Relaxed structures from a DFT study of the reaction N-H* + N-Hf(NH2)3* → (N)2Hf(NH2)2* + NH3 (condensation; following N-H* + HfCl4 → N-HfCl3* + HCl and then N-HfCl3* + NH3 → N-HfCl2(NH2)* + HCl and then N-HfCl2(NH2)* + NH3 → N-HfCl(NH2)2* + HCl and then N-HfCl(NH2)2* + NH3 → N-Hf(NH2)3* + HCl; the grafted Hf is bonded to one NH and one NH2 of the surface) on AlN(10-10), with one NH2 on each top Al and one H on each top N

They can include metastable forms and reference structures, such as a clean host or a free molecule. Learned potentials proposed many of the starting structures, and made any amorphous part.

A slab (Al48ClH39HfN62), relaxed in r2SCAN+rVV10 with the first 72 atoms held:
151
Lattice="10.556 0 0 -4.6852 8.7729 0 0 0 30" pbc="T T F"
H 1.182 0.505 6
H 3.92 1.971 6
H 6.657 3.428 6
H -1.161 4.895 6
H 1.577 6.352 6
H 4.315 7.818 6
H 2.739 0.37 6.476
H 5.476 1.83 6.475
H 8.215 3.294 6.476
H 0.396 4.754 6.476
H 3.135 6.218 6.476
H 5.872 7.679 6.476
N 1.778 0.233 6.77
N 4.515 1.695 6.77
N 7.253 3.156 6.77
N -0.566 4.62 6.77
N 2.173 6.081 6.771
N 4.91 7.544 6.77
H 8.093 1.277 7.665
H 0.274 2.738 7.665
H 3.012 4.201 7.665
H 5.75 5.662 7.665
H -2.068 7.125 7.665
H 0.67 8.586 7.665
Al 1.391 0.721 8.49
Al 4.128 2.183 8.49
Al 6.866 3.645 8.49
Al -0.952 5.107 8.49
Al 1.786 6.569 8.49
Al 4.524 8.031 8.49
N 8.298 0.921 8.608
N 0.48 2.384 8.607
N 3.218 3.846 8.607
N 5.956 5.308 8.607
N -1.863 6.77 8.607
N 0.875 8.232 8.607
N 3.023 0.95 9.423
N 5.761 2.412 9.423
N -2.057 3.875 9.423
N 0.681 5.337 9.423
N 3.418 6.799 9.423
N -4.4 8.261 9.423
Al 6.633 0.752 9.457
Al 9.371 2.214 9.457
Al 1.553 3.676 9.457
Al 4.29 5.138 9.457
Al 7.028 6.6 9.457
Al -0.79 8.062 9.457
Al 0.003 0.001 11.213
N 6.924 0.212 11.232
Al 2.741 1.463 11.213
N -0.894 1.674 11.232
Al 5.479 2.925 11.213
N 1.844 3.136 11.232
Al -2.339 4.387 11.213
N 4.581 4.598 11.232
Al 0.398 5.849 11.213
N -3.237 6.06 11.232
Al 3.136 7.311 11.213
N -0.499 7.522 11.232
Al 5.278 0.001 12.131
N 1.648 0.214 12.116
Al 8.016 1.463 12.131
N 4.386 1.676 12.116
Al 0.198 2.925 12.131
N 7.124 3.138 12.116
Al 2.936 4.387 12.131
N -0.694 4.6 12.116
Al 5.673 5.849 12.131
N 2.043 6.062 12.116
Al -2.145 7.311 12.131
N 4.781 7.524 12.116
Al 1.37 0.732 13.905
N 8.296 0.946 13.915
Al 4.109 2.197 13.904
N 0.476 2.407 13.92
Al 6.847 3.656 13.91
N 3.213 3.869 13.92
Al -0.973 5.118 13.908
N 5.951 5.328 13.922
Al 1.766 6.579 13.907
N -1.868 6.791 13.919
Al 4.501 8.041 13.904
N 0.872 8.253 13.919
Al 6.652 0.735 14.814
N 3.02 0.943 14.802
Al -1.171 2.195 14.821
N 5.751 2.406 14.808
Al 1.569 3.658 14.822
N -2.062 3.872 14.816
Al 4.306 5.114 14.829
N 0.67 5.331 14.81
Al 7.042 6.576 14.82
N 3.413 6.789 14.803
Al -0.774 8.041 14.815
N -4.407 8.251 14.8
Al 10.538 0.022 16.57
N 6.937 0.219 16.591
Al 2.727 1.494 16.571
N -0.895 1.676 16.605
Al 5.469 2.947 16.589
N 1.849 3.143 16.608
Al 8.2 4.402 16.6
N 4.582 4.597 16.62
Al 0.389 5.865 16.589
N -3.232 6.065 16.616
Al 3.127 7.331 16.58
N -0.504 7.52 16.611
N 1.652 0.208 17.408
N 4.391 1.651 17.428
N 7.132 3.106 17.434
N 2.055 6.041 17.427
N 4.797 7.501 17.425
Al 0.216 2.89 17.537
N -0.685 4.579 17.454
Al -2.148 7.323 17.501
Al 0.625 8.75 17.515
Al 8.031 1.445 17.55
Al 2.947 4.373 17.562
Al 5.687 5.826 17.56
H 1.422 0.606 18.333
H 4.249 1.879 18.416
H 6.925 3.507 18.365
H -0.759 4.832 18.444
H 1.84 6.407 18.365
H 4.566 7.84 18.368
N 0.564 2.327 19.248
N 0.951 8.27 19.23
N 8.366 0.907 19.261
N 3.142 4.054 19.34
N 5.967 5.212 19.251
N -2.016 7.041 19.357
H 1.931 8.402 19.481
H 9.318 0.943 19.604
H 1.384 2.826 19.59
H 5.11 4.829 19.649
H -2.071 6.062 19.624
H 3.484 3.234 19.823
H -2.829 7.477 19.79
H -0.155 2.5 19.942
H 7.76 1.151 20.033
H 2.609 4.602 20.006
H 6.438 5.721 19.982
H 2.259 0.935 20.444
Hf -0.277 7.844 20.753
N 3.086 0.646 20.957
Cl -0.02 5.381 21.05
H 3.106 1.197 21.808
N 0.763 8.228 22.462
H 5.552 0.35 22.923
H 1.191 7.525 23.05

A slab (Al48H41HfN63), relaxed in r2SCAN+rVV10 with the first 72 atoms held:
153
Lattice="10.556 0 0 -4.6852 8.7729 0 0 0 30" pbc="T T F"
H 1.182 0.505 6
H 3.92 1.971 6
H 6.657 3.428 6
H -1.161 4.895 6
H 1.577 6.352 6
H 4.315 7.818 6
H 2.739 0.37 6.476
H 5.476 1.83 6.475
H 8.215 3.294 6.476
H 0.396 4.754 6.476
H 3.135 6.218 6.476
H 5.872 7.679 6.476
N 1.778 0.233 6.77
N 4.515 1.695 6.77
N 7.253 3.156 6.77
N -0.566 4.62 6.77
N 2.173 6.081 6.771
N 4.91 7.544 6.77
H 8.093 1.277 7.665
H 0.274 2.738 7.665
H 3.012 4.201 7.665
H 5.75 5.662 7.665
H -2.068 7.125 7.665
H 0.67 8.586 7.665
Al 1.391 0.721 8.49
Al 4.128 2.183 8.49
Al 6.866 3.645 8.49
Al -0.952 5.107 8.49
Al 1.786 6.569 8.49
Al 4.524 8.031 8.49
N 8.298 0.921 8.608
N 0.48 2.384 8.607
N 3.218 3.846 8.607
N 5.956 5.308 8.607
N -1.863 6.77 8.607
N 0.875 8.232 8.607
N 3.023 0.95 9.423
N 5.761 2.412 9.423
N -2.057 3.875 9.423
N 0.681 5.337 9.423
N 3.418 6.799 9.423
N -4.4 8.261 9.423
Al 6.633 0.752 9.457
Al 9.371 2.214 9.457
Al 1.553 3.676 9.457
Al 4.29 5.138 9.457
Al 7.028 6.6 9.457
Al -0.79 8.062 9.457
Al 0.003 0.001 11.213
N 6.924 0.212 11.232
Al 2.741 1.463 11.213
N -0.894 1.674 11.232
Al 5.479 2.925 11.213
N 1.844 3.136 11.232
Al -2.339 4.387 11.213
N 4.581 4.598 11.232
Al 0.398 5.849 11.213
N -3.237 6.06 11.232
Al 3.136 7.311 11.213
N -0.499 7.522 11.232
Al 5.278 0.001 12.131
N 1.648 0.214 12.116
Al 8.016 1.463 12.131
N 4.386 1.676 12.116
Al 0.198 2.925 12.131
N 7.124 3.138 12.116
Al 2.936 4.387 12.131
N -0.694 4.6 12.116
Al 5.673 5.849 12.131
N 2.043 6.062 12.116
Al -2.145 7.311 12.131
N 4.781 7.524 12.116
Al 1.369 0.732 13.903
N 8.292 0.945 13.919
Al 4.111 2.198 13.902
N 0.474 2.406 13.921
Al 6.848 3.658 13.91
N 3.215 3.871 13.92
Al -0.973 5.118 13.909
N 5.952 5.329 13.922
Al 1.765 6.579 13.908
N -1.869 6.79 13.918
Al 4.5 8.042 13.903
N 0.872 8.253 13.919
Al 6.647 0.732 14.822
N 3.022 0.943 14.792
Al 9.382 2.196 14.822
N 5.754 2.407 14.808
Al 1.568 3.659 14.82
N -2.064 3.873 14.82
Al 4.306 5.117 14.828
N 0.671 5.33 14.811
Al -3.511 6.576 14.823
N 3.411 6.792 14.806
Al -0.774 8.038 14.813
N 6.148 8.249 14.797
Al -0.015 0.026 16.565
N 6.919 0.218 16.61
Al 2.725 1.493 16.557
N 9.652 1.674 16.608
Al 5.471 2.949 16.583
N 1.851 3.143 16.603
Al -2.345 4.405 16.608
N 4.59 4.6 16.619
Al 0.386 5.859 16.595
N -3.228 6.066 16.623
Al 3.118 7.335 16.581
N -0.506 7.514 16.6
N 1.656 0.208 17.388
N 4.389 1.657 17.416
N 7.128 3.114 17.446
N 2.06 6.036 17.429
N 4.792 7.51 17.424
Al 8.025 1.443 17.549
Al 0.218 2.888 17.536
N -0.68 4.572 17.463
Al -2.141 7.33 17.507
Al 0.595 8.737 17.539
Al 2.951 4.367 17.557
Al 5.688 5.835 17.55
H 1.419 0.619 18.31
H 4.236 1.901 18.394
H 6.95 3.5 18.384
H 1.873 6.396 18.375
H 4.57 7.825 18.373
H -0.747 4.813 18.471
N 0.599 2.235 19.211
N 8.298 0.934 19.286
N 3.123 4.039 19.333
N 5.969 5.302 19.284
N 0.769 8.246 19.269
N -1.975 7.058 19.359
H 9.239 0.852 19.646
H 1.408 2.726 19.591
H 5.132 4.827 19.623
H -2.438 6.19 19.619
H 1.693 8.533 19.606
H 3.548 3.279 19.842
H -2.497 7.789 19.842
H -0.135 2.308 19.903
H 7.721 1.291 20.037
H 2.724 4.703 19.999
H 6.185 5.997 19.988
H -1.508 4.559 20.631
N -0.589 4.986 20.619
Hf -0.018 7.004 20.701
H 0.089 4.27 20.844
H 2.755 6.901 20.986
N 1.915 6.385 21.225
H 2.117 5.87 22.074
N -0.872 8.029 22.252
H 3.919 0.241 22.455
H -1.305 7.595 23.056

A slab (Al48H41HfN63), relaxed in r2SCAN+rVV10 with the first 72 atoms held:
153
Lattice="10.556 0 0 -4.6852 8.7729 0 0 0 30" pbc="T T F"
H 1.182 0.505 6
H 3.92 1.971 6
H 6.657 3.428 6
H -1.161 4.895 6
H 1.577 6.352 6
H 4.315 7.818 6
H 2.739 0.37 6.476
H 5.476 1.83 6.475
H 8.215 3.294 6.476
H 0.396 4.754 6.476
H 3.135 6.218 6.476
H 5.872 7.679 6.476
N 1.778 0.233 6.77
N 4.515 1.695 6.77
N 7.253 3.156 6.77
N -0.566 4.62 6.77
N 2.173 6.081 6.771
N 4.91 7.544 6.77
H 8.093 1.277 7.665
H 0.274 2.738 7.665
H 3.012 4.201 7.665
H 5.75 5.662 7.665
H -2.068 7.125 7.665
H 0.67 8.586 7.665
Al 1.391 0.721 8.49
Al 4.128 2.183 8.49
Al 6.866 3.645 8.49
Al -0.952 5.107 8.49
Al 1.786 6.569 8.49
Al 4.524 8.031 8.49
N 8.298 0.921 8.608
N 0.48 2.384 8.607
N 3.218 3.846 8.607
N 5.956 5.308 8.607
N -1.863 6.77 8.607
N 0.875 8.232 8.607
N 3.023 0.95 9.423
N 5.761 2.412 9.423
N -2.057 3.875 9.423
N 0.681 5.337 9.423
N 3.418 6.799 9.423
N -4.4 8.261 9.423
Al 6.633 0.752 9.457
Al 9.371 2.214 9.457
Al 1.553 3.676 9.457
Al 4.29 5.138 9.457
Al 7.028 6.6 9.457
Al -0.79 8.062 9.457
Al 0.003 0.001 11.213
N 6.924 0.212 11.232
Al 2.741 1.463 11.213
N -0.894 1.674 11.232
Al 5.479 2.925 11.213
N 1.844 3.136 11.232
Al -2.339 4.387 11.213
N 4.581 4.598 11.232
Al 0.398 5.849 11.213
N -3.237 6.06 11.232
Al 3.136 7.311 11.213
N -0.499 7.522 11.232
Al 5.278 0.001 12.131
N 1.648 0.214 12.116
Al 8.016 1.463 12.131
N 4.386 1.676 12.116
Al 0.198 2.925 12.131
N 7.124 3.138 12.116
Al 2.936 4.387 12.131
N -0.694 4.6 12.116
Al 5.673 5.849 12.131
N 2.043 6.062 12.116
Al -2.145 7.311 12.131
N 4.781 7.524 12.116
Al 1.37 0.732 13.904
N 8.293 0.945 13.918
Al 4.11 2.198 13.903
N 0.475 2.406 13.922
Al 6.848 3.657 13.911
N 3.214 3.87 13.92
Al -0.974 5.118 13.908
N 5.951 5.328 13.922
Al 1.765 6.578 13.907
N -1.869 6.791 13.917
Al 4.501 8.042 13.902
N 0.872 8.253 13.918
Al 6.647 0.733 14.819
N 3.023 0.944 14.796
Al -1.174 2.197 14.821
N 5.752 2.407 14.81
Al 1.569 3.659 14.823
N -2.064 3.874 14.82
Al 4.307 5.115 14.829
N 0.67 5.329 14.807
Al -3.512 6.575 14.822
N 3.413 6.79 14.802
Al -0.774 8.039 14.814
N 6.148 8.25 14.795
Al 10.539 0.027 16.562
N 6.923 0.218 16.602
Al 2.73 1.493 16.563
N 9.653 1.675 16.607
Al 5.47 2.946 16.588
N 1.855 3.143 16.611
Al -2.344 4.406 16.61
N 4.586 4.597 16.623
Al 0.383 5.858 16.589
N -3.23 6.065 16.62
Al 3.121 7.335 16.575
N -0.51 7.515 16.603
N 1.652 0.213 17.386
N 4.394 1.648 17.432
N 7.129 3.112 17.444
N 2.058 6.04 17.416
N 4.794 7.508 17.42
Al 8.025 1.442 17.546
Al 0.216 2.89 17.538
N -0.679 4.574 17.462
Al -2.148 7.332 17.504
Al 0.606 8.728 17.539
Al 2.944 4.378 17.558
Al 5.687 5.835 17.55
H 1.415 0.617 18.31
H 1.833 6.43 18.343
H 4.25 1.897 18.411
H 6.951 3.498 18.383
H 4.564 7.833 18.366
H -0.716 4.834 18.471
N 0.585 2.241 19.222
N 0.862 8.17 19.238
N 8.318 0.913 19.273
N 3.093 4.059 19.346
N 5.97 5.286 19.276
N -2.038 7.094 19.365
H 1.821 8.379 19.529
H 9.263 0.903 19.633
H 1.406 2.723 19.588
H 5.146 4.806 19.633
H -2.391 6.174 19.616
H -2.69 7.749 19.793
H -0.141 2.368 19.916
H 3.519 3.301 19.859
H 7.705 1.194 20.026
H 2.808 4.767 20.012
H 6.227 5.954 19.992
N -0.437 5.105 20.513
H 0.309 4.458 20.736
H -1.31 4.612 20.669
Hf -0.095 7.171 20.75
H 2.52 0.005 21.788
N 1.602 6.858 21.88
H 2.441 7.425 21.874
N -1.287 8.318 21.985
H 1.714 6.162 22.607
H -0.985 8.62 22.902

A slab (Al48H41HfN63), relaxed in r2SCAN+rVV10 with the first 72 atoms held:
153
Lattice="10.556 0 0 -4.6852 8.7729 0 0 0 30" pbc="T T F"
H 1.182 0.505 6
H 3.92 1.971 6
H 6.657 3.428 6
H -1.161 4.895 6
H 1.577 6.352 6
H 4.315 7.818 6
H 2.739 0.37 6.476
H 5.476 1.83 6.475
H 8.215 3.294 6.476
H 0.396 4.754 6.476
H 3.135 6.218 6.476
H 5.872 7.679 6.476
N 1.778 0.233 6.77
N 4.515 1.695 6.77
N 7.253 3.156 6.77
N -0.566 4.62 6.77
N 2.173 6.081 6.771
N 4.91 7.544 6.77
H 8.093 1.277 7.665
H 0.274 2.738 7.665
H 3.012 4.201 7.665
H 5.75 5.662 7.665
H -2.068 7.125 7.665
H 0.67 8.586 7.665
Al 1.391 0.721 8.49
Al 4.128 2.183 8.49
Al 6.866 3.645 8.49
Al -0.952 5.107 8.49
Al 1.786 6.569 8.49
Al 4.524 8.031 8.49
N 8.298 0.921 8.608
N 0.48 2.384 8.607
N 3.218 3.846 8.607
N 5.956 5.308 8.607
N -1.863 6.77 8.607
N 0.875 8.232 8.607
N 3.023 0.95 9.423
N 5.761 2.412 9.423
N -2.057 3.875 9.423
N 0.681 5.337 9.423
N 3.418 6.799 9.423
N -4.4 8.261 9.423
Al 6.633 0.752 9.457
Al 9.371 2.214 9.457
Al 1.553 3.676 9.457
Al 4.29 5.138 9.457
Al 7.028 6.6 9.457
Al -0.79 8.062 9.457
Al 0.003 0.001 11.213
N 6.924 0.212 11.232
Al 2.741 1.463 11.213
N -0.894 1.674 11.232
Al 5.479 2.925 11.213
N 1.844 3.136 11.232
Al -2.339 4.387 11.213
N 4.581 4.598 11.232
Al 0.398 5.849 11.213
N -3.237 6.06 11.232
Al 3.136 7.311 11.213
N -0.499 7.522 11.232
Al 5.278 0.001 12.131
N 1.648 0.214 12.116
Al 8.016 1.463 12.131
N 4.386 1.676 12.116
Al 0.198 2.925 12.131
N 7.124 3.138 12.116
Al 2.936 4.387 12.131
N -0.694 4.6 12.116
Al 5.673 5.849 12.131
N 2.043 6.062 12.116
Al -2.145 7.311 12.131
N 4.781 7.524 12.116
Al 1.37 0.733 13.905
N 8.295 0.945 13.916
Al 4.109 2.197 13.905
N 0.475 2.407 13.921
Al 6.845 3.655 13.91
N 3.213 3.868 13.92
Al -0.974 5.119 13.906
N 5.952 5.329 13.922
Al 1.767 6.579 13.906
N -1.868 6.792 13.919
Al 4.502 8.042 13.904
N 0.872 8.253 13.918
Al 6.649 0.733 14.817
N 3.019 0.945 14.803
Al -1.173 2.195 14.821
N 5.751 2.406 14.81
Al 1.57 3.656 14.823
N -2.063 3.872 14.813
Al 4.307 5.114 14.829
N 0.671 5.329 14.806
Al -3.514 6.579 14.821
N 3.414 6.789 14.802
Al -0.774 8.043 14.815
N -4.407 8.253 14.801
Al 10.537 0.023 16.572
N 6.935 0.216 16.595
Al 2.732 1.491 16.576
N 9.659 1.677 16.609
Al 5.467 2.942 16.594
N 1.849 3.139 16.613
Al 8.194 4.406 16.591
N 4.583 4.595 16.619
Al 0.39 5.874 16.579
N -3.232 6.07 16.618
Al 3.128 7.331 16.577
N -0.505 7.524 16.606
N 1.647 0.213 17.412
N 4.395 1.643 17.439
N 7.135 3.106 17.432
N -0.688 4.589 17.436
N 2.057 6.038 17.42
N 4.799 7.498 17.425
Al 8.028 1.441 17.549
Al 0.21 2.899 17.532
Al -2.142 7.329 17.508
Al 0.627 8.737 17.537
Al 2.945 4.371 17.56
Al 5.689 5.824 17.557
H 1.441 0.595 18.345
H 1.819 6.417 18.348
H 4.243 1.875 18.425
H 6.93 3.51 18.362
H -0.781 4.846 18.42
H 4.563 7.849 18.363
N 5.986 5.204 19.246
N 0.937 8.195 19.234
N 8.361 0.884 19.255
N 0.491 2.406 19.274
N 3.142 4.025 19.333
N -1.989 7.09 19.36
H 1.923 8.23 19.491
H 9.292 0.97 19.64
H 5.156 4.772 19.649
H 1.293 2.905 19.651
H -1.918 6.124 19.664
H 3.345 3.147 19.797
H -2.841 7.438 19.797
H -0.268 2.556 19.929
H 7.697 1.038 20.001
H 2.801 4.677 20.026
H 6.45 5.727 19.973
H 2.089 0.962 20.422
N 3.009 0.838 20.831
Hf -0.317 8.031 20.834
H 3.094 1.526 21.571
H -1.361 5.532 21.743
N -0.545 6.124 21.659
H 6.358 0.616 22.236
H 0.149 5.759 22.299
N 0.951 8.684 22.312
H 0.914 8.397 23.281

A slab (Al48H41HfN63), relaxed in r2SCAN+rVV10 with the first 72 atoms held:
153
Lattice="10.556 0 0 -4.6852 8.7729 0 0 0 30" pbc="T T F"
H 1.182 0.505 6
H 3.92 1.971 6
H 6.657 3.428 6
H -1.161 4.895 6
H 1.577 6.352 6
H 4.315 7.818 6
H 2.739 0.37 6.476
H 5.476 1.83 6.475
H 8.215 3.294 6.476
H 0.396 4.754 6.476
H 3.135 6.218 6.476
H 5.872 7.679 6.476
N 1.778 0.233 6.77
N 4.515 1.695 6.77
N 7.253 3.156 6.77
N -0.566 4.62 6.77
N 2.173 6.081 6.771
N 4.91 7.544 6.77
H 8.093 1.277 7.665
H 0.274 2.738 7.665
H 3.012 4.201 7.665
H 5.75 5.662 7.665
H -2.068 7.125 7.665
H 0.67 8.586 7.665
Al 1.391 0.721 8.49
Al 4.128 2.183 8.49
Al 6.866 3.645 8.49
Al -0.952 5.107 8.49
Al 1.786 6.569 8.49
Al 4.524 8.031 8.49
N 8.298 0.921 8.608
N 0.48 2.384 8.607
N 3.218 3.846 8.607
N 5.956 5.308 8.607
N -1.863 6.77 8.607
N 0.875 8.232 8.607
N 3.023 0.95 9.423
N 5.761 2.412 9.423
N -2.057 3.875 9.423
N 0.681 5.337 9.423
N 3.418 6.799 9.423
N -4.4 8.261 9.423
Al 6.633 0.752 9.457
Al 9.371 2.214 9.457
Al 1.553 3.676 9.457
Al 4.29 5.138 9.457
Al 7.028 6.6 9.457
Al -0.79 8.062 9.457
Al 0.003 0.001 11.213
N 6.924 0.212 11.232
Al 2.741 1.463 11.213
N -0.894 1.674 11.232
Al 5.479 2.925 11.213
N 1.844 3.136 11.232
Al -2.339 4.387 11.213
N 4.581 4.598 11.232
Al 0.398 5.849 11.213
N -3.237 6.06 11.232
Al 3.136 7.311 11.213
N -0.499 7.522 11.232
Al 5.278 0.001 12.131
N 1.648 0.214 12.116
Al 8.016 1.463 12.131
N 4.386 1.676 12.116
Al 0.198 2.925 12.131
N 7.124 3.138 12.116
Al 2.936 4.387 12.131
N -0.694 4.6 12.116
Al 5.673 5.849 12.131
N 2.043 6.062 12.116
Al -2.145 7.311 12.131
N 4.781 7.524 12.116
Al 1.37 0.734 13.906
N 8.295 0.945 13.916
Al 4.109 2.196 13.905
N 0.475 2.407 13.921
Al 6.845 3.655 13.91
N 3.213 3.868 13.92
Al -0.974 5.119 13.906
N 5.951 5.328 13.921
Al 1.767 6.579 13.906
N -1.868 6.793 13.919
Al 4.502 8.042 13.904
N 0.872 8.253 13.918
Al 6.65 0.733 14.818
N 3.019 0.945 14.803
Al -1.173 2.195 14.822
N 5.751 2.406 14.81
Al 1.57 3.656 14.823
N -2.063 3.872 14.812
Al 4.307 5.113 14.829
N 0.671 5.329 14.806
Al -3.514 6.579 14.821
N 3.414 6.788 14.802
Al -0.774 8.043 14.815
N -4.407 8.253 14.8
Al 10.536 0.023 16.572
N 6.935 0.216 16.594
Al 2.732 1.491 16.576
N -0.897 1.678 16.609
Al 5.467 2.942 16.594
N 1.848 3.139 16.613
Al 8.194 4.406 16.591
N 4.582 4.595 16.619
Al 0.39 5.874 16.579
N -3.232 6.07 16.616
Al 3.129 7.331 16.578
N -0.505 7.524 16.606
N 1.647 0.213 17.411
N 4.395 1.643 17.438
N 7.135 3.106 17.433
N -0.688 4.59 17.436
N 2.058 6.037 17.421
N 4.799 7.498 17.424
Al 8.028 1.44 17.549
Al 0.209 2.9 17.532
Al -2.143 7.328 17.507
Al 0.627 8.738 17.536
Al 2.945 4.37 17.561
Al 5.689 5.825 17.557
H 1.442 0.595 18.344
H 1.82 6.415 18.349
H 4.244 1.872 18.425
H 6.932 3.509 18.363
H -0.78 4.847 18.421
H 4.562 7.851 18.362
N 5.985 5.204 19.246
N 0.938 8.198 19.234
N 8.366 0.882 19.254
N 0.49 2.406 19.274
N 3.147 4.017 19.332
N -1.995 7.083 19.358
H 1.924 8.231 19.49
H 9.298 0.971 19.635
H 5.155 4.761 19.639
H 1.295 2.902 19.65
H -1.944 6.114 19.655
H 3.339 3.134 19.792
H -2.843 7.443 19.793
H -0.267 2.56 19.929
H 7.704 1.025 20.004
H 2.809 4.668 20.028
H 6.428 5.737 19.979
H 2.081 0.954 20.414
N 3.003 0.826 20.818
Hf -0.319 8.019 20.83
H 3.09 1.509 21.563
N -0.528 6.102 21.634
H -1.337 5.502 21.726
H 6.302 0.647 22.261
H 0.179 5.737 22.262
N 0.93 8.678 22.32
H 0.904 8.369 23.283

A slab (Al48H38HfN62), relaxed in r2SCAN+rVV10 with the first 72 atoms held:
149
Lattice="10.556 0 0 -4.6852 8.7729 0 0 0 30" pbc="T T F"
H 1.182 0.505 6
H 3.92 1.971 6
H 6.657 3.428 6
H -1.161 4.895 6
H 1.577 6.352 6
H 4.315 7.818 6
H 2.739 0.37 6.476
H 5.476 1.83 6.475
H 8.215 3.294 6.476
H 0.396 4.754 6.476
H 3.135 6.218 6.476
H 5.872 7.679 6.476
N 1.778 0.233 6.77
N 4.515 1.695 6.77
N 7.253 3.156 6.77
N -0.566 4.62 6.77
N 2.173 6.081 6.771
N 4.91 7.544 6.77
H 8.093 1.277 7.665
H 0.274 2.738 7.665
H 3.012 4.201 7.665
H 5.75 5.662 7.665
H -2.068 7.125 7.665
H 0.67 8.586 7.665
Al 1.391 0.721 8.49
Al 4.128 2.183 8.49
Al 6.866 3.645 8.49
Al -0.952 5.107 8.49
Al 1.786 6.569 8.49
Al 4.524 8.031 8.49
N 8.298 0.921 8.608
N 0.48 2.384 8.607
N 3.218 3.846 8.607
N 5.956 5.308 8.607
N -1.863 6.77 8.607
N 0.875 8.232 8.607
N 3.023 0.95 9.423
N 5.761 2.412 9.423
N -2.057 3.875 9.423
N 0.681 5.337 9.423
N 3.418 6.799 9.423
N -4.4 8.261 9.423
Al 6.633 0.752 9.457
Al 9.371 2.214 9.457
Al 1.553 3.676 9.457
Al 4.29 5.138 9.457
Al 7.028 6.6 9.457
Al -0.79 8.062 9.457
Al 0.003 0.001 11.213
N 6.924 0.212 11.232
Al 2.741 1.463 11.213
N -0.894 1.674 11.232
Al 5.479 2.925 11.213
N 1.844 3.136 11.232
Al -2.339 4.387 11.213
N 4.581 4.598 11.232
Al 0.398 5.849 11.213
N -3.237 6.06 11.232
Al 3.136 7.311 11.213
N -0.499 7.522 11.232
Al 5.278 0.001 12.131
N 1.648 0.214 12.116
Al 8.016 1.463 12.131
N 4.386 1.676 12.116
Al 0.198 2.925 12.131
N 7.124 3.138 12.116
Al 2.936 4.387 12.131
N -0.694 4.6 12.116
Al 5.673 5.849 12.131
N 2.043 6.062 12.116
Al -2.145 7.311 12.131
N 4.781 7.524 12.116
Al 1.371 0.735 13.905
N 8.295 0.943 13.92
Al 4.11 2.192 13.91
N 0.474 2.408 13.92
Al 6.843 3.658 13.905
N 3.215 3.865 13.922
Al -0.972 5.117 13.908
N 5.95 5.333 13.92
Al 1.765 6.581 13.902
N -1.867 6.79 13.92
Al 4.505 8.042 13.908
N 0.87 8.255 13.919
Al 6.647 0.735 14.817
N 3.012 0.944 14.808
Al -1.171 2.196 14.822
N 5.757 2.41 14.808
Al 1.569 3.651 14.822
N 8.485 3.867 14.803
Al 4.309 5.114 14.822
N 0.681 5.329 14.803
Al -3.514 6.582 14.822
N 3.409 6.786 14.802
Al -0.778 8.044 14.817
N -4.402 8.259 14.803
Al -0.002 0.036 16.577
N 6.925 0.208 16.603
Al 2.756 1.488 16.597
N -0.887 1.687 16.614
Al 5.446 2.925 16.597
N 1.841 3.133 16.617
Al 8.188 4.409 16.577
N 4.588 4.6 16.617
Al 0.385 5.868 16.574
N 7.307 6.063 16.614
Al 3.125 7.332 16.573
N -0.494 7.521 16.603
N 1.666 0.191 17.442
N 7.13 3.109 17.442
N -0.7 4.591 17.395
N 2.061 6.027 17.448
N 4.79 7.524 17.394
Al 5.272 0.015 17.496
Al 8.037 1.425 17.544
N 4.377 1.689 17.471
Al 0.195 2.941 17.54
Al 2.963 4.337 17.529
Al 5.663 5.862 17.54
Al -2.124 7.274 17.543
H -0.897 4.998 18.323
H 4.561 7.914 18.323
H 1.526 0.466 18.419
H 6.978 3.377 18.419
H 1.89 6.347 18.404
N 8.362 0.824 19.234
N -1.802 6.671 19.234
N 0.407 2.75 19.336
N 3.252 3.804 19.314
N 5.702 5.582 19.336
N 0.611 8.742 19.316
Hf 4.348 1.751 19.653
H 3.815 4.541 19.748
H 7.593 0.529 19.819
H 9.12 1.203 19.784
H 0.947 2.038 19.814
H 2.33 3.751 19.755
H 6.003 4.74 19.813
H -2.537 6.257 19.789
H -1.128 7.151 19.814
H 0.985 8.046 19.947
H -0.299 3.115 19.961
H 5.799 6.374 19.958
N 2.703 1.068 20.695
N 5.839 2.738 20.684
H 2.52 0.079 20.818
H 6.764 2.339 20.798
H 2.223 1.574 21.43
H 5.692 3.417 21.422
